Relaxed point defects in MgHgSn2As4 (I-4)

Each is one defect in a periodic cell, named by the atoms that it adds and removes. Nearby atoms may have rearranged, and its site needn't be the most stable one. Unless it was free, the lattice is the bulk crystal's, which may come from another functional.

Sn in place of one Mg atom (As24Hg6Mg5Sn13), relaxed in r2SCAN+rVV10:
48
Lattice="3.0477 -9.1431 -5.9605 3.0477 9.1431 -5.9605 9.1431 -3.0477 5.9605" pbc="T T T"
Hg 6.263 -2.881 -9.093
Sn 9.105 -0.045 -9.004
As 7.632 -4.535 -7.468
As 10.62 -1.53 -7.471
As 4.597 4.541 -7.454
As 4.594 -1.577 -7.43
As 7.693 1.443 -7.389
Mg 9.144 -3.045 -5.969
Sn 6.169 -6.076 -5.935
Mg 3.049 -3.043 -5.941
Sn 6.074 -0.014 -5.944
Sn 12.057 0.053 -5.929
Sn 5.969 6.17 -5.935
As 4.425 7.92 -4.741
As 10.663 -4.552 -4.481
As 4.618 -4.536 -4.505
As 7.602 -1.564 -4.489
As 4.576 1.57 -4.505
As 10.578 1.618 -4.463
As 7.497 4.57 -4.53
As 7.641 -7.636 -4.445
As 13.59 -1.428 -4.311
Hg 3.215 -0.112 -3.004
Hg 9.132 -0.032 -2.967
Hg 9.116 5.996 -3.029
Hg 9.245 -6.164 -2.925
Hg 3.233 -6.101 -2.922
Sn 6.138 -3.084 -2.945
Sn 12.181 -3.11 -2.906
Sn 6.085 3.044 -2.948
As 7.643 -4.611 -1.458
As 1.672 1.483 -1.48
As 7.565 1.487 -1.454
As 10.65 4.391 -1.471
As 10.742 -7.7 -1.405
As 4.647 -1.596 -1.402
As 10.676 -1.556 -1.446
Sn 11.314 -11.402 -0.789
Mg 6.036 -6.027 -0.005
Sn 9.124 -3.05 0.026
Mg 12.174 0.016 -0.022
Mg 6.099 -0.025 0.067
Sn 9.087 2.969 0.065
As 10.666 -4.59 1.474
As 7.675 -1.505 1.52
As 10.715 1.543 1.493
Sn 9.2 -6.154 2.961
Sn 9.264 -0.004 2.994

Sn in place of one Mg atom (As24Hg6Mg5Sn13, charge -2), relaxed in r2SCAN+rVV10:
48
Lattice="3.0477 -9.1431 -5.9605 3.0477 9.1431 -5.9605 9.1431 -3.0477 5.9605" pbc="T T T"
Hg 5.773 -2.517 -9.189
As 8.32 -2.379 -9.094
Hg 6.052 3.048 -8.96
Sn 9.174 0.026 -8.709
As 7.393 -4.712 -7.551
As 4.317 -1.366 -7.402
As 4.599 4.611 -7.394
As 10.855 -1.416 -7.303
As 7.632 1.616 -7.345
Mg 9.043 -3.058 -6.358
Sn 6.042 0.043 -5.994
Sn 6.092 -6.285 -5.942
Mg 3.093 -3.105 -5.897
Sn 5.819 6.452 -5.848
Sn 3.377 8.517 -5.639
As 10.592 -4.483 -4.675
As 7.614 -1.607 -4.701
As 13.832 -1.629 -4.59
As 7.529 4.61 -4.627
As 4.66 -4.621 -4.492
As 4.562 1.58 -4.501
As 10.731 1.575 -4.496
As 7.605 -7.793 -4.449
Hg 9.153 -6.077 -3.134
Sn 12.084 -2.944 -3.106
Hg 9.044 -0.005 -3.145
Sn 6.17 -3.044 -3.018
Sn 6.097 3.109 -3.008
Hg 3.117 0.005 -2.926
Sn 12.21 3.04 -2.931
As 10.761 -7.536 -1.545
As 7.657 -4.596 -1.507
As 4.64 -1.608 -1.487
As 10.621 -1.454 -1.541
As 7.577 1.515 -1.543
As 10.645 4.608 -1.512
As 1.398 1.345 -1.382
Sn 9.113 3.021 -0.054
Sn 9.213 -3.082 -0.036
Mg 6.119 -0.055 -0.049
Mg 12.187 0.033 -0.05
Sn 9.332 -9.036 0.058
Mg 6.139 -6.033 0.072
As 7.71 -1.507 1.425
As 10.696 -4.616 1.493
As 10.672 1.551 1.471
Hg 5.984 -2.985 2.846
Sn 9.187 -0.024 3.018

Sn in place of one Mg atom (As24Hg6Mg5Sn13, charge -4), loosely relaxed in r2SCAN+rVV10:
48
Lattice="3.0477 -9.1431 -5.9605 3.0477 9.1431 -5.9605 9.1431 -3.0477 5.9605" pbc="T T T"
Hg 5.527 -2.364 -9.317
Sn 8.86 -0.19 -9.15
Hg 6.037 2.975 -8.865
As 7.965 -2.982 -8.707
As 10.779 -1.276 -7.565
As 7.685 1.492 -7.41
As 4.606 4.633 -7.379
As 4.279 -1.319 -7.294
As 7.963 -4.943 -7.14
Mg 9.177 -2.768 -6.262
Sn 6.002 -6.248 -5.96
Sn 6.01 0.124 -5.961
Mg 3.04 -3.085 -5.877
Sn 5.787 6.315 -5.569
Sn 3.471 8.545 -5.342
As 10.614 -4.383 -4.711
As 7.536 -1.568 -4.655
As 13.812 -1.607 -4.599
As 10.81 1.568 -4.578
As 7.605 4.511 -4.648
As 7.567 -7.719 -4.482
As 4.601 -4.592 -4.464
As 4.45 1.572 -4.43
Hg 9.248 -6.118 -3.235
Hg 9.178 -0.05 -3.217
Sn 12.118 -2.943 -3.075
Sn 6.196 2.974 -3.075
Sn 6.118 -3.019 -2.976
Hg 3.064 -0.056 -2.737
As 10.859 -7.523 -1.632
As 7.71 -4.585 -1.588
As 7.726 1.487 -1.603
As 10.65 -1.442 -1.513
As 10.808 4.768 -1.512
As 4.604 -1.674 -1.357
As 1.283 1.321 -1.29
Sn 9.146 3.198 -0.194
Sn 9.349 -9.042 -0.146
Mg 6.19 -6.083 -0.068
Mg 6.091 0.069 -0.116
Sn 9.143 -3.025 -0.036
Mg 12.159 0.115 -0.018
As 10.571 1.677 1.345
As 7.62 -1.443 1.384
As 10.673 -4.557 1.479
Hg 6.015 -3.045 2.859
Sn 9.305 -0.033 2.883
Sn 9.178 -6.072 3.021

Sn in place of one Mg atom (As24Hg6Mg5Sn13, charge -3, atomic moments summing to 0.5 μB), relaxed in r2SCAN+rVV10:
48
Lattice="3.0477 -9.1431 -5.9605 3.0477 9.1431 -5.9605 9.1431 -3.0477 5.9605" pbc="T T T"
Hg 5.547 -2.496 -9.23
Sn 8.883 -0.101 -9.117
Hg 6.038 2.998 -8.887
As 8.039 -2.827 -8.772
As 10.77 -1.276 -7.561
As 7.674 1.54 -7.403
As 4.59 4.617 -7.386
As 7.871 -4.843 -7.308
As 4.275 -1.304 -7.338
Mg 9.206 -2.829 -6.254
Sn 6.022 -6.193 -5.976
Sn 6.037 0.096 -5.992
Mg 3.051 -3.069 -5.884
Sn 5.778 6.319 -5.637
Sn 3.467 8.531 -5.392
As 10.647 -4.411 -4.687
As 7.559 -1.587 -4.678
As 13.815 -1.589 -4.621
As 10.778 1.579 -4.556
As 7.597 4.539 -4.645
As 7.576 -7.681 -4.502
As 4.609 -4.572 -4.468
As 4.505 1.549 -4.451
Hg 9.214 -6.079 -3.211
Hg 9.142 -0.042 -3.222
Sn 12.114 -2.904 -3.091
Sn 6.222 2.968 -3.08
Hg 9.056 6.081 -3.061
Sn 6.135 -3.01 -2.982
Hg 3.11 -0.053 -2.782
As 10.809 -7.511 -1.593
As 7.7 -4.575 -1.568
As 7.7 1.466 -1.57
As 10.637 -1.434 -1.524
As 10.767 4.704 -1.48
As 4.607 -1.675 -1.367
As 1.348 1.335 -1.314
Sn 9.304 -9.038 -0.109
Mg 6.081 0.039 -0.086
Sn 9.146 3.115 -0.131
Mg 6.182 -6.06 -0.047
Sn 9.169 -3.035 -0.036
Mg 12.185 0.06 -0.025
As 7.622 -1.485 1.403
As 10.598 1.568 1.405
As 10.68 -4.561 1.494
Sn 9.173 -6.082 3.022
Sn 9.198 -0.052 2.959

Sn in place of one Mg atom (As24Hg6Mg5Sn13, charge -1, atomic moments summing to 0.5 μB), relaxed in r2SCAN+rVV10:
48
Lattice="3.0477 -9.1431 -5.9605 3.0477 9.1431 -5.9605 9.1431 -3.0477 5.9605" pbc="T T T"
Hg 5.786 -2.624 -9.21
Sn 9.163 0.062 -8.79
As 7.42 -4.653 -7.575
As 4.367 -1.412 -7.419
As 7.623 1.59 -7.355
As 4.553 4.623 -7.375
As 10.769 -1.416 -7.327
Mg 9.056 -3.086 -6.282
Sn 6.094 -6.213 -5.961
Sn 6.05 0.016 -5.983
Mg 3.077 -3.099 -5.913
Sn 6 6.248 -5.846
Sn 3.35 8.643 -5.693
As 7.611 -1.61 -4.653
As 10.604 -4.493 -4.634
As 7.635 4.508 -4.589
As 7.611 -7.727 -4.476
As 4.636 -4.597 -4.488
As 13.853 -1.626 -4.516
As 10.791 1.508 -4.472
As 4.563 1.552 -4.494
As 5.285 6.785 -3.296
Hg 9.134 -6.051 -3.085
Sn 12.096 -2.972 -3.069
Hg 9.042 0.006 -3.128
Sn 6.132 -3.036 -2.997
Sn 6.089 3.091 -3.008
Hg 3.027 -6.038 -2.943
Hg 3.058 0.006 -2.94
Sn 12.201 3.078 -2.934
As 10.724 -7.544 -1.527
As 7.627 -4.572 -1.484
As 4.61 -1.559 -1.473
As 10.62 -1.461 -1.535
As 7.573 1.527 -1.535
As 10.624 4.647 -1.52
As 1.4 1.43 -1.416
Sn 9.105 3.052 -0.064
Sn 9.333 -9.113 0.032
Mg 6.209 -6.138 0.047
Sn 9.193 -3.064 -0.026
Mg 6.123 -0.032 -0.028
Mg 12.181 -0.003 -0.029
As 7.688 -1.497 1.434
As 10.645 1.54 1.418
As 10.686 -4.608 1.476
Hg 5.965 -2.951 2.865
Sn 9.158 0.019 2.994

Sn in place of one Mg atom (As64Hg16Mg15Sn33, charge +2), relaxed in r2SCAN+rVV10:
128
Lattice="0 -12.1908 -11.9211 -12.1908 0 -11.9211 12.1908 0 -11.9211" pbc="T T T"
As 1.569 -10.699 -31.231
Sn 0.001 -12.189 -29.762
Mg -3.047 -9.147 -29.794
As 4.567 -10.651 -28.321
As -1.53 -10.648 -28.32
As 1.513 -7.63 -28.339
Hg 3.037 -12.181 -26.765
Sn -0.003 -9.138 -26.842
Hg -3.049 -6.112 -26.77
Hg 3.073 -6.117 -26.816
As -4.604 -10.65 -25.307
As 1.486 -10.637 -25.309
As 7.553 -10.637 -25.299
As -1.495 -7.644 -25.307
As 4.604 -7.622 -25.295
As 1.502 -4.567 -25.331
Mg 0.013 -6.113 -23.864
Mg -6.077 -12.189 -23.834
Sn -9.133 -9.157 -23.793
Sn -3.046 -9.151 -23.84
Sn 3.042 -9.137 -23.846
Mg 6.098 -6.097 -23.816
Sn -3.053 -3.032 -23.794
Sn 0.001 0.001 -23.837
As -7.597 -10.68 -22.353
As -1.522 -10.687 -22.381
As 4.566 -10.675 -22.382
As -4.582 -7.602 -22.399
As 1.52 -7.607 -22.374
As 7.636 -7.64 -22.354
As -1.526 -4.615 -22.396
As 4.558 -4.55 -22.358
As 10.699 -10.61 -22.303
As 1.493 -1.58 -22.304
Sn -9.139 -12.156 -20.873
Sn 3.046 -12.184 -20.897
Sn -3.067 -6.106 -20.893
Sn 3.043 -6.095 -20.898
Sn -3.055 -0.03 -20.872
Hg -6.066 -9.106 -20.796
Hg -0.013 -9.147 -20.829
Hg 6.056 -9.149 -20.806
Hg -6.129 -3.079 -20.797
Hg 6.129 -3.036 -20.805
Hg -12.057 -9.016 -20.696
Hg -0.14 -3.168 -20.695
As -4.544 -10.7 -19.36
As 1.558 -10.679 -19.366
As 7.661 -10.672 -19.364
As -7.656 -7.592 -19.351
As -1.557 -7.595 -19.366
As -4.536 -4.593 -19.352
As 4.526 -1.513 -19.364
As 4.531 -7.583 -19.346
As 10.618 -7.573 -19.324
As 1.571 -4.612 -19.327
As 7.659 -4.601 -19.346
As -1.571 -1.486 -19.307
Sn -6.118 -12.18 -17.891
Sn 0.002 -12.19 -17.921
Mg -9.13 -9.129 -17.87
Mg -3.065 -9.131 -17.922
Mg 3.038 -9.141 -17.9
Sn -6.093 -6.095 -17.884
Sn -0.001 -6.122 -17.867
Sn 6.097 -6.094 -17.874
Mg -3.057 -3.064 -17.869
Mg 3.051 -3.047 -17.874
Sn -6.072 -0.009 -17.89
As -1.519 -10.639 -16.465
As 4.59 -10.635 -16.442
As 1.534 -7.653 -16.386
As -4.573 -7.64 -16.423
As 7.616 -7.634 -16.406
As -7.613 -4.552 -16.421
As -1.51 -4.561 -16.414
As 4.579 -4.557 -16.404
As 10.66 -4.536 -16.384
As 7.604 -1.553 -16.444
As -4.564 -1.539 -16.403
As 1.533 -1.542 -16.403
Hg -3.159 -12.068 -14.984
Hg -9.04 -0.113 -14.987
Sn -6.114 -9.12 -14.925
Sn -0.047 -9.141 -14.932
Sn 6.099 -9.147 -14.914
Hg -3.08 -6.066 -14.894
Sn -6.078 -3.065 -14.925
Sn -12.144 -3.043 -14.933
Sn 0.001 -3.046 -14.922
Sn 6.091 -3.036 -14.916
Hg 3.044 -6.072 -14.849
Hg -3.045 -0.003 -14.843
As 1.556 -10.694 -13.463
As 10.635 -1.492 -13.465
As 4.571 -7.667 -13.395
As -1.504 -7.618 -13.411
As -4.606 -4.562 -13.371
As 1.493 -4.54 -13.386
As 7.618 -4.517 -13.394
As -7.556 -1.546 -13.383
As -1.488 -1.546 -13.389
As 4.602 -1.534 -13.389
Sn -3.051 -9.13 -11.969
Mg 6.099 -6.097 -11.966
Sn -9.137 -3.057 -11.971
Mg -0.007 -6.08 -11.944
Sn -3.039 -3.051 -11.924
Sn 3.05 -3.037 -11.921
Mg 0.003 -0.001 -11.932
Mg 6.082 -0.006 -11.914
As 1.53 -7.575 -10.473
As -1.517 -4.585 -10.456
As 4.586 -4.589 -10.481
As -4.563 -1.517 -10.457
As 1.526 -1.505 -10.458
As 7.601 -1.511 -10.431
Sn -3.044 -6.089 -8.976
Sn 3.067 -6.079 -8.972
Sn -3.047 -0.001 -8.975
Hg 0.008 -3.039 -8.911
As 1.556 -4.59 -7.447
As -1.558 -1.506 -7.445
As 4.543 -1.486 -7.438
Mg 3.072 -3.064 -6.003
Mg -3.033 -3.049 -5.978
Sn 0.004 -6.065 -5.946
As 1.524 -1.553 -4.548
